Relaxed structures from a DFT study of Cl substituting for Al at the coincidence interface of RuAl(110) with N-terminated TiN(111)

They can include metastable forms and reference structures, such as a clean host or a free molecule. Learned potentials proposed many of the starting structures, and made any amorphous part.

A periodic cell (Al77ClN84Ru78Ti63), relaxed in r2SCAN with the first 68 atoms held:
303
Lattice="-2.9827 8.4365 0 -17.8964 -4.2182 0 0.0428 -0.6317 20.9972" pbc="T T T"
Ti -6.276 -0.769 17.341
Ti -1.321 0.802 17.264
Ti -15.205 1.019 17.34
Ti -4.257 1.421 17.283
Ti -18.213 1.636 17.342
Ti -11.225 5.445 17.327
Ti -3.301 6.458 17.33
Ti -16.229 -4.036 17.393
Ti -11.24 -2.417 17.398
Ti -17.233 -1.185 17.447
Ti -9.238 -0.168 17.371
Ti -12.188 0.432 17.402
Ti -7.21 2.055 17.411
Ti -16.2 3.789 17.416
Ti -5.223 4.242 17.444
Ti -8.235 4.855 17.353
Ti -6.272 7.06 17.384
Ti -14.247 -1.791 17.511
Ti -10.185 2.658 17.452
Ti -13.209 3.204 17.458
Ti -2.273 3.633 17.485
N -17.883 -4.485 18.329
N -19.894 1.172 18.316
N -3.921 3.05 18.325
N -17.866 3.3 18.32
N -6.909 3.782 18.322
N -18.877 -1.853 18.401
N -2.942 0.342 18.428
N -14.887 2.618 18.404
N -9.933 4.431 18.433
N -4.916 5.973 18.383
N -15.898 -2.361 18.492
N -10.828 -0.698 18.526
N -16.986 0.495 18.493
N -5.899 0.877 18.505
N -8.864 1.602 18.53
N -11.845 2.06 18.506
N -12.892 4.904 18.521
N -12.853 -2.908 18.565
N -7.933 -1.406 18.616
N -13.88 -0.031 18.613
N -7.905 6.545 18.618
Ru -12.301 -0.96 19.931
Ru -15.267 -0.964 19.99
Ru -9.402 -0.799 20.03
Ru -6.415 -0.804 19.986
Al -1.974 1.276 20.005
Ru -18.279 -0.886 20.083
Ru -3.489 -0.833 20.1
Al -13.861 1.266 20.127
Ru -9.4 3.31 20.069
Ru -12.399 3.364 20.076
Al -10.833 5.459 20.068
Al -16.813 -3.007 20.161
Al -10.811 -3.02 20.215
Al -19.839 1.221 20.199
Al -16.813 1.253 20.227
Al -10.934 1.277 20.153
Al -7.927 1.266 20.227
Al -4.974 1.277 20.187
Ru -18.278 3.332 20.22
Ru -3.528 3.348 20.229
Ru -15.349 3.351 20.187
Ru -6.46 3.392 20.171
Al -7.901 5.463 20.235
Al -4.966 5.511 20.235
Ru -3.383 7.598 20.181
Al -13.825 -3.034 20.267
Ru -18.407 -2.343 1.16
Ru -15.407 -2.346 1.216
Ru -12.38 -2.324 1.226
Al -16.868 -0.241 1.242
Al -13.904 -0.247 1.243
Ru -15.361 1.846 1.18
Ru -12.411 1.846 1.158
Ru -9.448 1.847 1.204
Ru -18.368 1.877 1.204
Ru -6.459 1.877 1.214
Ru -3.454 1.908 1.173
Al -13.863 3.984 1.245
Al -10.918 3.978 1.205
Ru -12.383 6.123 1.182
Ru -9.46 6.109 1.152
Ru -6.478 6.106 1.244
Ru -3.476 6.094 1.207
Al -10.932 -0.233 1.257
Al -7.913 -0.227 1.272
Al -4.963 -0.217 1.264
Al -2.024 -0.227 1.253
Al -19.894 3.983 1.301
Al -16.86 3.985 1.316
Al -7.978 3.985 1.275
Al -4.988 4.001 1.345
Al -1.93 3.998 1.263
Al -16.905 -2.329 3.319
Al -13.89 -2.333 3.338
Al -10.896 -2.337 3.334
Ru -18.37 -0.215 3.345
Ru -15.393 -0.224 3.335
Ru -12.407 -0.224 3.343
Ru -9.431 -0.227 3.345
Ru -6.444 -0.215 3.338
Ru -3.472 -0.206 3.34
Ru -0.493 -0.212 3.343
Al -19.866 1.897 3.336
Al -16.875 1.892 3.323
Al -13.894 1.883 3.319
Al -10.928 1.884 3.324
Al -7.941 1.89 3.328
Al -4.947 1.9 3.328
Al -1.975 1.896 3.31
Ru -12.4 3.99 3.318
Ru -9.449 4 3.331
Al -10.913 6.106 3.326
Al -7.963 6.106 3.336
Al -4.96 6.108 3.342
Ru -18.373 4.006 3.367
Ru -15.371 3.994 3.351
Ru -6.464 3.999 3.371
Ru -3.449 4.002 3.361
Ru -18.388 -2.301 5.43
Ru -15.386 -2.317 5.427
Ru -12.388 -2.324 5.446
Ru -9.424 -2.334 5.442
Al -7.934 -0.208 5.43
Al -4.961 -0.195 5.438
Al -1.974 -0.194 5.425
Ru -15.394 1.904 5.442
Ru -12.415 1.9 5.429
Ru -9.413 1.906 5.421
Ru -3.46 1.914 5.446
Ru -6.444 6.146 5.45
Al -16.883 -0.201 5.462
Al -13.899 -0.211 5.457
Al -10.907 -0.209 5.457
Ru -18.368 1.916 5.451
Ru -6.447 1.898 5.45
Al -19.872 4.023 5.455
Al -16.858 4.017 5.475
Al -13.891 4.002 5.471
Al -10.927 4.005 5.459
Al -7.941 4.024 5.451
Al -4.951 4.033 5.451
Al -1.976 4.029 5.468
Ru -9.44 6.134 5.453
Ru -3.458 6.13 5.452
Al -16.904 -2.294 7.471
Al -13.865 -2.302 7.506
Al -10.865 -2.319 7.544
Al -19.868 1.95 7.548
Al -16.9 1.933 7.548
Al -13.937 1.895 7.525
Al -10.873 1.881 7.461
Al -7.904 1.916 7.52
Al -2.001 1.941 7.512
Al -4.951 2.045 7.455
Al -10.922 6.084 7.531
Al -7.962 6.056 7.503
Al -4.937 6.131 7.534
Ru -15.398 -0.196 7.591
Ru -12.387 -0.201 7.581
Ru -9.368 -0.227 7.551
Ru -3.493 -0.234 7.617
Ru -0.52 -0.196 7.558
Ru -18.403 -0.147 7.59
Ru -18.364 4.039 7.583
Ru -15.365 4.022 7.634
Ru -12.42 3.976 7.619
Ru -9.411 3.998 7.582
Ru -6.427 4.048 7.596
Ru -3.469 4.072 7.647
Ru -6.419 -0.245 7.661
Cl -4.941 0.134 9.276
Al -19.919 4.107 9.534
Ru -15.468 -2.283 9.577
Ru -12.432 -2.335 9.633
Ru -18.415 -2.241 9.588
Al -16.92 -0.18 9.567
Al -13.884 -0.186 9.591
Al -10.86 -0.246 9.551
Al -7.984 -0.222 9.616
Al -1.941 -0.122 9.6
Ru -12.3 1.9 9.569
Ru -9.35 1.86 9.634
Al -10.85 3.971 9.602
Al -7.875 4.004 9.584
Al -1.982 4.039 9.63
Ru -9.357 -2.361 9.722
Ru -15.43 1.931 9.693
Ru -6.396 1.896 9.745
Ru -3.441 1.885 9.675
Al -4.932 4.034 9.69
Al -16.915 4.058 9.655
Ru -18.469 2.019 9.775
Al -13.859 3.976 9.783
Ru -9.414 6.021 9.814
Ru -6.44 6.119 9.78
Ru -3.522 6.239 9.878
N -7.956 -1.34 11.195
N -19.834 1.019 11.186
N -2.98 8.076 11.245
N -2.905 0.294 11.262
N -16.764 0.466 11.346
N -3.974 3.142 11.291
N -17.832 3.347 11.31
N -6.982 3.539 11.258
N -9.946 4.31 11.3
N -5.004 5.844 11.267
N -7.929 6.449 11.262
N -18.839 -1.668 11.423
N -10.944 -0.781 11.389
N -14.866 2.83 11.406
N -12.91 4.86 11.369
N -12.877 -2.983 11.462
N -15.867 -2.332 11.482
N -13.853 -0.191 11.476
N -6.022 0.838 11.488
N -8.943 1.406 11.491
N -11.93 2.141 11.48
Ti -13.579 1.563 12.316
Ti -2.624 1.98 12.345
Ti -19.478 2.758 12.288
Ti -14.52 -3.428 12.417
Ti -17.525 -2.823 12.375
Ti -9.579 -1.866 12.423
Ti -4.623 -0.268 12.353
Ti -10.631 0.953 12.352
Ti -16.507 2.159 12.357
Ti -5.646 2.533 12.373
Ti -8.645 3.132 12.398
Ti -3.646 4.755 12.399
Ti -6.619 5.35 12.421
Ti -4.587 7.591 12.391
Ti -12.545 -1.262 12.464
Ti -15.522 -0.662 12.457
Ti -18.511 -0.051 12.459
Ti -7.625 0.349 12.489
Ti -11.596 3.776 12.507
Ti -14.528 4.392 12.543
Ti -9.565 5.956 12.461
N -1.312 0.82 13.641
N -4.284 1.419 13.639
N -18.192 1.649 13.637
N -3.284 6.437 13.611
N -6.284 7.024 13.619
N -16.22 -4.029 13.678
N -14.209 -1.813 13.749
N -17.197 -1.195 13.698
N -6.27 -0.811 13.681
N -9.268 -0.199 13.732
N -12.228 0.417 13.742
N -15.201 1.036 13.704
N -7.277 2.018 13.713
N -10.247 2.616 13.723
N -13.215 3.22 13.747
N -2.292 3.642 13.651
N -16.204 3.83 13.74
N -5.276 4.219 13.655
N -8.254 4.815 13.665
N -11.236 5.453 13.697
N -11.226 -2.382 13.751
Ti -17.867 -4.555 14.816
Ti -2.983 0.25 14.823
Ti -15.883 -2.314 14.937
Ti -18.88 -1.723 14.873
Ti -7.919 -1.336 14.92
Ti -10.87 -0.731 14.935
Ti -13.877 -0.138 14.94
Ti -16.868 0.484 14.902
Ti -5.948 0.86 14.894
Ti -19.864 1.106 14.862
Ti -8.927 1.489 14.948
Ti -11.906 2.09 14.935
Ti -14.864 2.693 14.933
Ti -3.938 3.101 14.866
Ti -17.856 3.283 14.87
Ti -6.926 3.7 14.886
Ti -9.904 4.319 14.914
Ti -4.979 5.915 14.873
Ti -7.943 6.526 14.881
Ti -12.893 -2.91 14.983
Ti -12.876 4.938 14.957
N -1.645 -0.856 16.043
N -14.534 -3.44 16.13
N -17.536 -2.857 16.063
N -4.615 -0.266 16.101
N -18.537 -0.068 16.102
N -7.592 0.365 16.149
N -2.631 1.967 16.051
N -16.541 2.158 16.108
N -5.604 2.572 16.083
N -19.53 2.787 16.054
N -8.584 3.182 16.12
N -11.561 3.759 16.142
N -3.621 4.77 16.059
N -6.594 5.394 16.082
N -9.566 5.997 16.112
N -9.573 -1.835 16.161
N -12.56 -1.253 16.193
N -15.546 -0.68 16.169
N -10.571 0.973 16.165
N -13.549 1.542 16.15
N -14.531 4.357 16.16

A periodic cell (Al77ClN84Ru78Ti63), relaxed in r2SCAN with the first 68 atoms held:
303
Lattice="-2.9827 8.4365 0 -17.8964 -4.2182 0 0.0428 -0.6317 20.9972" pbc="T T T"
Ti -6.276 -0.769 17.341
Ti -1.321 0.802 17.264
Ti -15.205 1.019 17.34
Ti -4.257 1.421 17.283
Ti -18.213 1.636 17.342
Ti -11.225 5.445 17.327
Ti -3.301 6.458 17.33
Ti -16.229 -4.036 17.393
Ti -11.24 -2.417 17.398
Ti -17.233 -1.185 17.447
Ti -9.238 -0.168 17.371
Ti -12.188 0.432 17.402
Ti -7.21 2.055 17.411
Ti -16.2 3.789 17.416
Ti -5.223 4.242 17.444
Ti -8.235 4.855 17.353
Ti -6.272 7.06 17.384
Ti -14.247 -1.791 17.511
Ti -10.185 2.658 17.452
Ti -13.209 3.204 17.458
Ti -2.273 3.633 17.485
N -17.883 -4.485 18.329
N -19.894 1.172 18.316
N -3.921 3.05 18.325
N -17.866 3.3 18.32
N -6.909 3.782 18.322
N -18.877 -1.853 18.401
N -2.942 0.342 18.428
N -14.887 2.618 18.404
N -9.933 4.431 18.433
N -4.916 5.973 18.383
N -15.898 -2.361 18.492
N -10.828 -0.698 18.526
N -16.986 0.495 18.493
N -5.899 0.877 18.505
N -8.864 1.602 18.53
N -11.845 2.06 18.506
N -12.892 4.904 18.521
N -12.853 -2.908 18.565
N -7.933 -1.406 18.616
N -13.88 -0.031 18.613
N -7.905 6.545 18.618
Ru -12.301 -0.96 19.931
Ru -15.267 -0.964 19.99
Ru -9.402 -0.799 20.03
Ru -6.415 -0.804 19.986
Al -1.974 1.276 20.005
Ru -18.279 -0.886 20.083
Ru -3.489 -0.833 20.1
Al -13.861 1.266 20.127
Ru -9.4 3.31 20.069
Ru -12.399 3.364 20.076
Al -10.833 5.459 20.068
Al -16.813 -3.007 20.161
Al -10.811 -3.02 20.215
Al -19.839 1.221 20.199
Al -16.813 1.253 20.227
Al -10.934 1.277 20.153
Al -7.927 1.266 20.227
Al -4.974 1.277 20.187
Ru -18.278 3.332 20.22
Ru -3.528 3.348 20.229
Ru -15.349 3.351 20.187
Ru -6.46 3.392 20.171
Al -7.901 5.463 20.235
Al -4.966 5.511 20.235
Ru -3.383 7.598 20.181
Al -13.825 -3.034 20.267
Ru -18.415 -2.362 1.165
Ru -15.416 -2.364 1.216
Ru -12.386 -2.34 1.224
Al -16.879 -0.26 1.243
Al -13.914 -0.265 1.239
Ru -15.369 1.828 1.177
Ru -12.416 1.828 1.153
Ru -9.449 1.829 1.204
Ru -18.375 1.859 1.205
Ru -6.46 1.86 1.216
Ru -3.458 1.89 1.18
Al -13.866 3.968 1.241
Al -10.92 3.961 1.201
Ru -12.385 6.109 1.181
Ru -9.462 6.092 1.152
Ru -6.48 6.089 1.244
Ru -3.481 6.078 1.211
Al -10.932 -0.25 1.26
Al -7.914 -0.244 1.276
Al -4.968 -0.235 1.27
Al -2.03 -0.244 1.258
Al -19.904 3.965 1.305
Al -16.872 3.967 1.311
Al -7.978 3.968 1.273
Al -4.989 3.981 1.346
Al -1.938 3.979 1.266
Al -16.924 -2.366 3.323
Al -13.906 -2.368 3.335
Al -10.904 -2.366 3.324
Ru -15.41 -0.26 3.334
Ru -12.425 -0.258 3.333
Ru -6.447 -0.252 3.35
Al -13.911 1.85 3.307
Al -10.938 1.846 3.319
Al -19.877 1.862 3.339
Al -16.89 1.856 3.323
Al -7.936 1.853 3.333
Al -4.949 1.863 3.338
Al -1.994 1.86 3.328
Ru -15.389 3.959 3.335
Ru -12.406 3.955 3.306
Ru -9.451 3.96 3.322
Al -10.921 6.073 3.323
Al -7.97 6.073 3.326
Al -4.966 6.074 3.343
Ru -18.385 -0.255 3.351
Ru -9.429 -0.257 3.352
Ru -3.48 -0.246 3.354
Ru -18.388 3.967 3.365
Ru -6.467 3.963 3.373
Ru -3.46 3.965 3.372
Ru -3.495 8.189 3.354
Ru -18.413 -2.364 5.449
Ru -15.412 -2.376 5.423
Ru -12.406 -2.378 5.43
Al -10.932 -0.271 5.434
Ru -15.413 1.838 5.437
Ru -12.447 1.849 5.413
Ru -9.419 1.857 5.414
Al -13.921 3.947 5.425
Al -10.939 3.948 5.434
Al -7.949 3.96 5.449
Ru -12.424 6.043 5.43
Ru -9.432 6.056 5.441
Ru -6.461 6.075 5.44
Al -16.909 -0.266 5.472
Al -13.917 -0.274 5.453
Al -7.925 -0.264 5.455
Al -4.97 -0.257 5.468
Al -2.009 -0.253 5.463
Ru -18.387 1.852 5.458
Ru -6.441 1.854 5.464
Ru -3.484 1.862 5.48
Al -19.892 3.962 5.454
Al -16.871 3.956 5.463
Al -4.959 3.967 5.479
Al -1.99 3.966 5.484
Ru -3.478 6.071 5.455
Al -10.919 1.732 7.372
Al -16.926 -2.374 7.482
Al -13.895 -2.386 7.474
Al -10.889 -2.376 7.534
Ru -9.419 -0.28 7.543
Al -13.964 1.823 7.518
Al -16.908 1.854 7.549
Al -7.912 1.85 7.506
Al -10.918 6.125 7.469
Al -7.973 6.075 7.52
Al -4.965 6.066 7.536
Ru -15.419 -0.272 7.589
Ru -12.423 -0.289 7.591
Ru -6.427 -0.262 7.634
Ru -3.506 -0.281 7.615
Ru -0.526 -0.282 7.57
Ru -18.424 -0.232 7.624
Al -19.879 1.859 7.553
Al -4.971 1.867 7.591
Al -2.025 1.854 7.56
Ru -12.426 3.945 7.616
Ru -18.377 3.954 7.569
Ru -15.36 3.952 7.601
Ru -9.466 3.981 7.628
Ru -6.464 3.992 7.591
Ru -3.482 3.991 7.648
Cl -10.967 3.673 9.297
Ru -12.344 1.838 9.523
Al -19.911 4.003 9.524
Ru -18.387 -2.389 9.613
Ru -15.456 -2.365 9.574
Ru -12.488 -2.42 9.597
Al -10.867 -0.352 9.591
Al -16.928 -0.292 9.571
Al -13.909 -0.252 9.617
Al -7.959 -0.265 9.556
Al -2.052 -0.218 9.581
Ru -9.38 1.835 9.572
Al -4.919 3.914 9.646
Al -16.933 3.969 9.608
Al -7.879 3.951 9.615
Ru -9.346 -2.438 9.656
Al -5.031 -0.276 9.724
Ru -15.472 1.844 9.709
Ru -3.455 1.827 9.728
Ru -6.453 1.871 9.722
Al -1.984 3.917 9.681
Ru -18.473 1.934 9.808
Al -13.953 3.92 9.828
Ru -9.421 6.005 9.818
Ru -6.434 6.007 9.773
Ru -3.547 6.151 9.864
N -7.934 -1.324 11.186
N -0.004 -0.314 11.227
N -1.965 5.239 11.183
N -7.915 6.622 11.178
N -2.94 0.301 11.281
N -16.745 0.495 11.294
N -3.993 3.147 11.295
N -17.839 3.348 11.3
N -6.958 3.602 11.289
N -12.918 4.872 11.343
N -5.012 5.908 11.273
N -18.849 -1.621 11.385
N -5.909 0.781 11.369
N -14.859 2.836 11.396
N -9.831 4.381 11.449
N -12.86 -2.953 11.477
N -15.87 -2.308 11.474
N -10.931 -0.739 11.453
N -13.847 -0.182 11.502
N -8.951 1.447 11.471
N -11.942 2.131 11.481
Ti -13.561 1.575 12.328
Ti -2.626 2.004 12.339
Ti -16.505 2.179 12.342
Ti -19.489 2.784 12.29
Ti -14.522 -3.409 12.395
Ti -17.535 -2.798 12.382
Ti -9.562 -1.848 12.392
Ti -7.621 0.372 12.426
Ti -10.614 0.975 12.361
Ti -5.645 2.548 12.354
Ti -8.631 3.178 12.397
Ti -11.528 3.81 12.431
Ti -3.644 4.775 12.397
Ti -6.585 5.376 12.44
Ti -4.598 7.629 12.4
Ti -12.541 -1.252 12.473
Ti -15.526 -0.646 12.461
Ti -4.611 -0.229 12.469
Ti -18.534 -0.027 12.454
Ti -14.512 4.408 12.546
Ti -9.545 5.997 12.47
N -1.309 0.849 13.64
N -18.19 1.666 13.628
N -2.291 3.663 13.648
N -5.271 4.234 13.643
N -3.283 6.458 13.607
N -6.27 7.041 13.646
N -16.219 -4.011 13.667
N -14.209 -1.807 13.749
N -17.196 -1.173 13.692
N -6.269 -0.778 13.699
N -9.248 -0.184 13.716
N -15.204 1.049 13.703
N -4.279 1.445 13.66
N -7.254 2.026 13.691
N -10.24 2.639 13.72
N -13.204 3.233 13.74
N -16.2 3.837 13.734
N -8.231 4.849 13.682
N -11.23 5.468 13.689
N -11.212 -2.376 13.752
N -12.224 0.431 13.754
Ti -17.862 -4.541 14.819
Ti -2.963 0.266 14.842
Ti -15.88 -2.305 14.933
Ti -18.875 -1.708 14.868
Ti -7.904 -1.313 14.911
Ti -10.861 -0.722 14.937
Ti -13.872 -0.131 14.948
Ti -16.87 0.497 14.899
Ti -5.943 0.883 14.898
Ti -19.861 1.122 14.86
Ti -8.907 1.498 14.937
Ti -11.906 2.11 14.933
Ti -14.867 2.695 14.935
Ti -3.936 3.115 14.859
Ti -17.854 3.295 14.862
Ti -6.917 3.709 14.883
Ti -9.895 4.335 14.917
Ti -12.872 4.943 14.95
Ti -4.973 5.934 14.869
Ti -7.928 6.539 14.905
Ti -12.892 -2.905 14.983
N -1.638 -0.849 16.049
N -14.534 -3.434 16.129
N -17.535 -2.848 16.062
N -4.611 -0.254 16.108
N -18.537 -0.057 16.1
N -7.588 0.375 16.148
N -13.546 1.549 16.148
N -2.628 1.982 16.054
N -16.543 2.166 16.107
N -5.6 2.584 16.086
N -19.529 2.796 16.052
N -8.58 3.188 16.119
N -11.555 3.768 16.139
N -3.616 4.78 16.059
N -6.589 5.398 16.084
N -9.563 6.006 16.114
N -9.564 -1.829 16.154
N -12.555 -1.249 16.192
N -15.548 -0.675 16.168
N -10.563 0.98 16.159
N -14.527 4.362 16.156

A periodic cell (Al77ClN84Ru78Ti63), relaxed in r2SCAN with the first 68 atoms held:
303
Lattice="-2.9827 8.4365 0 -17.8964 -4.2182 0 0.0428 -0.6317 20.9972" pbc="T T T"
Ti -6.276 -0.769 17.341
Ti -1.321 0.802 17.264
Ti -15.205 1.019 17.34
Ti -4.257 1.421 17.283
Ti -18.213 1.636 17.342
Ti -11.225 5.445 17.327
Ti -3.301 6.458 17.33
Ti -16.229 -4.036 17.393
Ti -11.24 -2.417 17.398
Ti -17.233 -1.185 17.447
Ti -9.238 -0.168 17.371
Ti -12.188 0.432 17.402
Ti -7.21 2.055 17.411
Ti -16.2 3.789 17.416
Ti -5.223 4.242 17.444
Ti -8.235 4.855 17.353
Ti -6.272 7.06 17.384
Ti -14.247 -1.791 17.511
Ti -10.185 2.658 17.452
Ti -13.209 3.204 17.458
Ti -2.273 3.633 17.485
N -17.883 -4.485 18.329
N -19.894 1.172 18.316
N -3.921 3.05 18.325
N -17.866 3.3 18.32
N -6.909 3.782 18.322
N -18.877 -1.853 18.401
N -2.942 0.342 18.428
N -14.887 2.618 18.404
N -9.933 4.431 18.433
N -4.916 5.973 18.383
N -15.898 -2.361 18.492
N -10.828 -0.698 18.526
N -16.986 0.495 18.493
N -5.899 0.877 18.505
N -8.864 1.602 18.53
N -11.845 2.06 18.506
N -12.892 4.904 18.521
N -12.853 -2.908 18.565
N -7.933 -1.406 18.616
N -13.88 -0.031 18.613
N -7.905 6.545 18.618
Ru -12.301 -0.96 19.931
Ru -15.267 -0.964 19.99
Ru -9.402 -0.799 20.03
Ru -6.415 -0.804 19.986
Al -1.974 1.276 20.005
Ru -18.279 -0.886 20.083
Ru -3.489 -0.833 20.1
Al -13.861 1.266 20.127
Ru -9.4 3.31 20.069
Ru -12.399 3.364 20.076
Al -10.833 5.459 20.068
Al -16.813 -3.007 20.161
Al -10.811 -3.02 20.215
Al -19.839 1.221 20.199
Al -16.813 1.253 20.227
Al -10.934 1.277 20.153
Al -7.927 1.266 20.227
Al -4.974 1.277 20.187
Ru -18.278 3.332 20.22
Ru -3.528 3.348 20.229
Ru -15.349 3.351 20.187
Ru -6.46 3.392 20.171
Al -7.901 5.463 20.235
Al -4.966 5.511 20.235
Ru -3.383 7.598 20.181
Al -13.825 -3.034 20.267
Ru -18.415 -2.358 1.158
Ru -15.412 -2.359 1.212
Ru -12.385 -2.335 1.226
Al -16.876 -0.253 1.24
Al -13.909 -0.258 1.239
Ru -15.367 1.835 1.179
Ru -12.416 1.835 1.157
Ru -9.453 1.834 1.206
Ru -18.375 1.867 1.202
Ru -6.466 1.864 1.214
Ru -3.462 1.895 1.172
Al -13.868 3.973 1.244
Al -10.924 3.967 1.205
Ru -12.389 6.112 1.185
Ru -9.467 6.097 1.152
Ru -6.484 6.096 1.243
Ru -3.482 6.083 1.207
Al -10.935 -0.244 1.262
Al -7.92 -0.24 1.274
Al -4.973 -0.23 1.268
Al -2.032 -0.24 1.258
Al -19.904 3.97 1.307
Al -16.864 3.972 1.317
Al -7.987 3.973 1.27
Al -4.998 3.988 1.34
Al -1.937 3.985 1.258
Al -16.916 -2.355 3.308
Al -13.902 -2.358 3.335
Al -10.908 -2.357 3.337
Ru -18.386 -0.241 3.335
Ru -15.401 -0.246 3.326
Ru -12.421 -0.246 3.342
Ru -6.46 -0.243 3.346
Ru -3.49 -0.234 3.349
Al -19.882 1.875 3.341
Al -16.889 1.868 3.323
Al -13.907 1.862 3.318
Al -10.942 1.858 3.325
Al -7.95 1.863 3.335
Al -4.965 1.873 3.321
Al -1.999 1.87 3.313
Ru -12.412 3.967 3.319
Ru -9.459 3.969 3.33
Al -10.926 6.081 3.324
Al -7.98 6.084 3.326
Al -4.972 6.086 3.341
Ru -9.437 -0.249 3.356
Ru -18.384 3.977 3.365
Ru -15.381 3.972 3.351
Ru -6.485 3.973 3.364
Ru -3.469 3.976 3.354
Ru -3.497 8.198 3.352
Ru -15.406 -2.357 5.417
Ru -12.409 -2.358 5.446
Ru -9.437 -2.361 5.442
Ru -18.404 -2.341 5.417
Al -16.891 -0.242 5.431
Al -2.012 -0.249 5.446
Ru -15.411 1.875 5.444
Ru -12.438 1.866 5.429
Ru -9.432 1.867 5.423
Ru -3.51 1.878 5.449
Al -19.891 3.972 5.447
Al -4.985 3.98 5.438
Al -2 3.978 5.442
Ru -9.453 6.077 5.444
Ru -6.479 6.09 5.437
Al -13.921 -0.247 5.453
Al -10.935 -0.244 5.456
Al -7.933 -0.246 5.464
Al -4.986 -0.245 5.463
Ru -18.384 1.863 5.458
Ru -6.457 1.864 5.456
Al -16.88 3.977 5.475
Al -13.906 3.973 5.473
Al -10.95 3.966 5.461
Al -7.959 3.975 5.46
Ru -3.492 6.071 5.459
Al -16.919 -2.345 7.446
Al -2.039 1.755 7.418
Al -10.887 -2.354 7.541
Al -13.912 -2.337 7.496
Al -13.964 1.859 7.529
Al -10.912 1.852 7.457
Al -7.918 1.868 7.523
Al -19.888 1.955 7.534
Al -10.935 6.064 7.527
Al -7.989 6.064 7.52
Al -4.973 6.103 7.532
Ru -9.422 -0.254 7.554
Ru -6.446 -0.268 7.634
Ru -3.53 -0.284 7.609
Ru -18.452 -0.166 7.609
Ru -15.441 -0.226 7.569
Ru -12.427 -0.242 7.589
Ru -0.52 -0.245 7.565
Al -16.917 1.901 7.559
Al -5.001 1.858 7.562
Ru -12.441 3.946 7.619
Ru -18.388 3.994 7.589
Ru -15.386 3.989 7.638
Ru -9.436 3.97 7.582
Ru -6.431 4.003 7.587
Ru -3.496 4.015 7.664
Cl -2.017 3.651 9.28
Ru -18.424 -2.263 9.53
Ru -12.482 -2.397 9.607
Ru -15.511 -2.345 9.568
Al -10.894 -0.305 9.563
Al -7.956 -0.258 9.56
Al -16.88 -0.23 9.571
Al -13.926 -0.247 9.593
Al -2.055 -0.191 9.57
Ru -9.391 1.813 9.63
Ru -12.335 1.857 9.569
Al -10.882 3.925 9.611
Al -7.923 3.935 9.565
Al -19.958 4.025 9.571
Al -16.96 3.991 9.643
Ru -9.382 -2.396 9.697
Al -5.039 -0.255 9.727
Ru -15.456 1.887 9.715
Ru -6.437 1.877 9.715
Ru -3.467 1.851 9.662
Al -5.002 3.958 9.726
Al -13.876 3.939 9.797
Ru -9.446 6.01 9.811
Ru -6.486 6.03 9.762
Ru -3.619 6.196 9.832
Ru -18.519 1.958 9.867
N -7.938 -1.338 11.181
N -7.923 6.609 11.183
N -2.953 0.313 11.259
N -16.75 0.495 11.316
N -19.836 1.163 11.331
N -4.019 3.139 11.29
N -17.823 3.351 11.326
N -6.965 3.603 11.256
N -9.942 4.328 11.288
N -5.014 5.884 11.262
N -2.958 8.075 11.311
N -18.804 -1.708 11.443
N -10.918 -0.763 11.415
N -5.912 0.776 11.373
N -14.853 2.842 11.4
N -12.897 4.866 11.37
N -12.856 -2.96 11.469
N -15.846 -2.315 11.495
N -13.842 -0.178 11.479
N -8.927 1.427 11.475
N -11.917 2.159 11.469
Ti -18.55 0.013 12.349
Ti -13.559 1.572 12.317
Ti -2.624 2.008 12.311
Ti -14.499 -3.408 12.414
Ti -17.521 -2.809 12.367
Ti -9.568 -1.851 12.417
Ti -7.605 0.351 12.441
Ti -10.613 0.969 12.35
Ti -16.488 2.182 12.364
Ti -5.648 2.547 12.352
Ti -19.45 2.823 12.375
Ti -8.625 3.154 12.383
Ti -3.576 4.795 12.355
Ti -6.585 5.373 12.435
Ti -4.569 7.617 12.387
Ti -12.533 -1.245 12.465
Ti -15.521 -0.652 12.463
Ti -4.619 -0.242 12.472
Ti -11.579 3.787 12.514
Ti -14.509 4.407 12.539
Ti -9.563 5.974 12.457
N -1.311 0.834 13.647
N -2.28 3.662 13.631
N -5.272 4.235 13.641
N -3.296 6.454 13.642
N -6.27 7.037 13.64
N -16.204 -4.001 13.713
N -17.186 -1.18 13.7
N -6.273 -0.795 13.685
N -9.245 -0.188 13.717
N -12.217 0.431 13.74
N -15.194 1.045 13.703
N -4.278 1.442 13.653
N -18.172 1.647 13.65
N -7.259 2.023 13.683
N -10.232 2.627 13.714
N -13.205 3.228 13.746
N -16.193 3.839 13.742
N -8.247 4.834 13.651
N -11.223 5.465 13.694
N -11.211 -2.375 13.752
N -14.198 -1.803 13.752
Ti -17.863 -4.539 14.835
Ti -2.972 0.263 14.843
Ti -18.871 -1.709 14.859
Ti -7.897 -1.323 14.907
Ti -10.857 -0.721 14.93
Ti -13.871 -0.128 14.941
Ti -16.863 0.488 14.9
Ti -5.943 0.878 14.889
Ti -19.86 1.108 14.87
Ti -8.911 1.497 14.926
Ti -11.896 2.097 14.939
Ti -14.855 2.698 14.932
Ti -3.952 3.111 14.851
Ti -17.837 3.296 14.891
Ti -6.936 3.706 14.874
Ti -9.892 4.328 14.908
Ti -4.987 5.923 14.873
Ti -7.941 6.527 14.891
Ti -12.877 -2.901 14.981
Ti -15.862 -2.321 14.952
Ti -12.868 4.943 14.957
N -1.641 -0.852 16.047
N -2.628 1.981 16.045
N -14.523 -3.436 16.138
N -17.533 -2.846 16.065
N -4.615 -0.258 16.104
N -18.535 -0.061 16.098
N -7.591 0.371 16.146
N -16.533 2.159 16.11
N -5.605 2.58 16.08
N -19.525 2.791 16.058
N -8.582 3.183 16.118
N -11.554 3.764 16.141
N -3.618 4.776 16.056
N -6.592 5.393 16.081
N -9.566 6 16.114
N -9.564 -1.828 16.155
N -12.55 -1.247 16.192
N -15.541 -0.673 16.17
N -10.562 0.977 16.16
N -13.541 1.547 16.151
N -14.522 4.362 16.16
